Relaxed crystal structures

Hf3O3N2 (Cmc21), relaxed in r2SCAN:
{"group": "Cmc2_1", "cell": {"a": 4.031, "b": 10.428, "c": 10.557}, "sites": [["Hf", "4a", 0, 0.1911, 0.25], ["Hf", "4a", 0, 0.1433, 0.5736], ["Hf", "4a", 0, 0.1418, 0.9379], ["N", "4a", 0, 0.7627, 0.2587], ["O", "4a", 0, 0.0424, 0.1231], ["O", "4a", 0, 0.0494, 0.3921], ["N", "4a", 0, 0.2962, 0.0738], ["O", "4a", 0, 0.3106, 0.4305]]}

Hf2TiO3N2 (Cmc21), relaxed in r2SCAN:
{"group": "Cmc2_1", "cell": {"a": 3.988, "b": 10.255, "c": 10.216}, "sites": [["Ti", "4a", 0, 0.1907, 0.248], ["Hf", "4a", 0, 0.1446, 0.578], ["Hf", "4a", 0, 0.1406, 0.9371], ["N", "4a", 0, 0.7493, 0.2613], ["O", "4a", 0, 0.0446, 0.1304], ["O", "4a", 0, 0.0522, 0.3915], ["N", "4a", 0, 0.2944, 0.0844], ["O", "4a", 0, 0.3105, 0.4305]]}

Hf2TaO2N3 (Cmcm), relaxed in r2SCAN:
{"group": "Cmcm", "cell": {"a": 4.054, "b": 10.347, "c": 10.273}, "sites": [["Ta", "4c", 0, 0.1961, 0.25], ["Hf", "8f", 0, 0.1451, 0.566], ["N", "4c", 0, 0.7449, 0.25], ["O", "8f", 0, 0.0458, 0.12], ["N", "8f", 0, 0.3009, 0.0807]]}

Si2ON2 (Imm2), relaxed in r2SCAN:
{"group": "Imm2", "cell": {"a": 8.81, "b": 2.892, "c": 4.693}, "sites": [["Si", "4c", 0.1784, 0, 0], ["N", "4c", 0.2801, 0, 0.6846], ["O", "2a", 0, 0, 0.9139]]}

Si3O3N2 (Cmc21), relaxed in r2SCAN:
{"group": "Cmc2_1", "cell": {"a": 14.144, "b": 5.558, "c": 4.889}, "sites": [["Si", "8b", 0.2053, 0.1459, 0.2815], ["Si", "4a", 0, 0.3392, 0.31], ["N", "8b", 0.2347, 0.1222, 0.6227], ["O", "8b", 0.0924, 0.1818, 0.2414], ["O", "4a", 0, 0.4171, 0.6283]]}

Si5O4N4 (Pmc21), relaxed in r2SCAN:
{"group": "Pmc2_1", "cell": {"a": 11.525, "b": 5.543, "c": 4.875}, "sites": [["Si", "4c", 0.1373, 0.148, 0.2815], ["Si", "4c", 0.2481, 0.6465, 0.2816], ["Si", "2b", 0.5, 0.8402, 0.3089], ["N", "4c", 0.172, 0.1229, 0.6243], ["N", "4c", 0.2133, 0.6231, 0.624], ["O", "2a", 0, 0.1992, 0.2367], ["O", "4c", 0.3863, 0.6846, 0.2371], ["O", "2b", 0.5, 0.9138, 0.6294]]}

Si5O4N4 (Pmc21), relaxed in PBEsol:
{"group": "Pmc2_1", "cell": {"a": 11.571, "b": 5.56, "c": 4.884}, "sites": [["Si", "4c", 0.1371, 0.1483, 0.2815], ["Si", "4c", 0.2483, 0.6469, 0.2816], ["Si", "2b", 0.5, 0.8407, 0.3077], ["N", "4c", 0.1717, 0.1228, 0.6246], ["N", "4c", 0.2136, 0.6231, 0.6243], ["O", "2a", 0, 0.201, 0.2348], ["O", "4c", 0.3865, 0.6842, 0.2349], ["O", "2b", 0.5, 0.912, 0.6297]]}

Si2ON2 (Cmc21), relaxed in PBEsol:
{"group": "Cmc2_1", "cell": {"a": 8.92, "b": 5.519, "c": 4.866}, "sites": [["Si", "8b", 0.1766, 0.1508, 0.2815], ["N", "8b", 0.2183, 0.124, 0.6266], ["O", "4a", 0, 0.2118, 0.2286]]}

Si3O3N2 (Ima2), relaxed in r2SCAN:
{"group": "Ima2", "cell": {"a": 28.161, "b": 5.624, "c": 4.887}, "sites": [["Si", "8c", 0.1934, 0.3943, 0.2815], ["Si", "8c", 0.1497, 0.8919, 0.2814], ["Si", "8c", 0.0522, 0.1005, 0.1564], ["N", "8c", 0.1781, 0.3718, 0.6228], ["N", "8c", 0.165, 0.8722, 0.6218], ["O", "4b", 0.25, 0.4338, 0.2441], ["O", "8c", 0.0925, 0.9137, 0.2463], ["O", "8c", 0.0587, 0.1587, 0.835], ["O", "4a", 0, 0, 0.2184]]}

Si3O3N2 (Cc), relaxed in r2SCAN:
{"group": "Cc", "cell": {"a": 28.649, "b": 5.619, "c": 4.889, "beta": 100.17}, "sites": [["Si", "4a", 0.0566, 0.1443, 0.3389], ["Si", "4a", 0.1002, 0.6418, 0.3839], ["Si", "4a", 0.1969, 0.8518, 0.3566], ["Si", "4a", 0.3011, 0.6504, 0.459], ["Si", "4a", 0.3997, 0.8576, 0.6132], ["Si", "4a", 0.4434, 0.3555, 0.6584], ["N", "4a", 0.0719, 0.1216, 0.6959], ["N", "4a", 0.0848, 0.622, 0.7079], ["N", "4a", 0.4149, 0.8782, 0.2884], ["N", "4a", 0.4282, 0.3783, 0.3015], ["O", "4a", 0, 0.1842, 0.2498], ["O", "4a", 0.1574, 0.662, 0.4082], ["O", "4a", 0.1898, 0.9077, 0.0279], ["O", "4a", 0.2496, 0.758, 0.4718], ["O", "4a", 0.3065, 0.5913, 0.1428], ["O", "4a", 0.3425, 0.832, 0.5894]]}

Si5O4N4 (Pca21), relaxed in r2SCAN:
{"group": "Pca2_1", "cell": {"a": 5.54, "b": 23.044, "c": 4.874}, "sites": [["Si", "4a", 0.3986, 0.0277, 0.284], ["Si", "4a", 0.3986, 0.1648, 0.2815], ["Si", "4a", 0.8969, 0.2203, 0.2816], ["Si", "4a", 0.09, 0.3467, 0.3065], ["Si", "4a", 0.896, 0.4724, 0.2749], ["N", "4a", 0.3736, 0.0112, 0.6276], ["N", "4a", 0.373, 0.1819, 0.6246], ["N", "4a", 0.8733, 0.2032, 0.6243], ["N", "4a", 0.8725, 0.4905, 0.6164], ["O", "4a", 0.4525, 0.0962, 0.2357], ["O", "4a", 0.9367, 0.2893, 0.2358], ["O", "4a", 0.1639, 0.3472, 0.627], ["O", "4a", 0.9311, 0.403, 0.234]]}

Si5O4N4 (Pmn21), relaxed in r2SCAN:
{"group": "Pmn2_1", "cell": {"a": 5.695, "b": 6.633, "c": 9.171}, "sites": [["Si", "4b", 0.2489, 0.6728, 0.6836], ["Si", "2a", 0, 0.0631, 0.6778], ["Si", "2a", 0, 0.4356, 0.4622], ["Si", "2a", 0, 0.4072, 0.9042], ["O", "2a", 0, 0.2177, 0.5432], ["O", "4b", 0.2286, 0.9171, 0.6698], ["O", "2a", 0, 0.1847, 0.8299], ["N", "4b", 0.2481, 0.4328, 0.0108], ["N", "2a", 0, 0.5876, 0.7702], ["N", "2a", 0, 0.3911, 0.2766]]}
